Crystal record: Rb2Zn3Cd5P2As4 (Fmm2)

This crystal was modelled from CsZn4PAs2 (P4/mmm; itself a constructed crystal) by replacing 62.5% of the Zn by Cd in an ordered pattern, then replacing Cs by Rb.

Method
The geometry is from HSE06 (VASP, 450 eV cutoff) under symmetry constraints. Values from r2SCAN (VASP) follow a separate relaxation.

Computing times, on virtual CPUs of a shared Intel Xeon server
Method | k-points | One run
HSE06 (VASP) | 2×2×2 | 15 min on 16 CPUs
r2SCAN (VASP) | 5×5×5 | 4.8 min on 12 CPUs
r2SCAN-L (VASP) | 5×5×5 | 11 min on 8 CPUs
One run is the wall time to compute the 16-atom cell from scratch, at fixed geometry with those k-points, plus any analysis of its bands, orbitals and charges, which differs between methods. Semilocal runs correct the energies, forces and stresses of HSE06 (VASP) for a coarse k-mesh, and a single run's time leaves them out.

A machine-learned potential finds that this structure, once disturbed, distorts and gains at least 9 meV per atom. The formation energy's elemental references include orthorhombic P. The HSE06 k-mesh is coarse, which can put its gap about 0.1 eV off.

Properties
Property | Method and value
Band gap (eV) | HSE06 gives 0.91, r2SCAN gives 0.57
Formation energy (eV/atom) | HSE06 gives −0.297, r2SCAN gives −0.316
Volume per atom (Å³) | HSE06 gives 25.16, r2SCAN gives 24.82
Harmonic-mean electron mass (m_e) | r2SCAN gives 0.263

In HSE06 the valence edge is mainly As p and P p; the conduction edge is mainly Cd s and Zn s. PBEsol in the program GPAW disagrees on the band gap, giving 0.19 eV. Local-orbital WC in the program SIESTA disagrees on the band gap, giving 0.30 eV.

Stability
At 0 K, the machine-learned potential SevenNet-0 finds it unstable, with imaginary vibration at the zone centre (down to 73i cm⁻¹).

Structure
data_Rb2Zn3Cd5P2As4
_symmetry_space_group_name_H-M 'Fmm2'
_symmetry_Int_Tables_number 42
_cell_length_a 8.675
_cell_length_b 8.791
_cell_length_c 21.118
_cell_angle_alpha 90
_cell_angle_beta 90
_cell_angle_gamma 90
loop_
_atom_site_label
_atom_site_fract_x
_atom_site_fract_y
_atom_site_fract_z
P1 0.2442 0 0.4987
Cd1 0 0 0.9263
Cd2 0 0 0.4223
Cd3 0 0 0.0858
Zn1 0 0 0.5803
Zn2 0.25 0.25 0.4161
Cd4 0.25 0.25 0.075
As1 0 0.2526 0.3527
As2 0 0.2656 0.1495
Rb1 0.2489 0 0.2506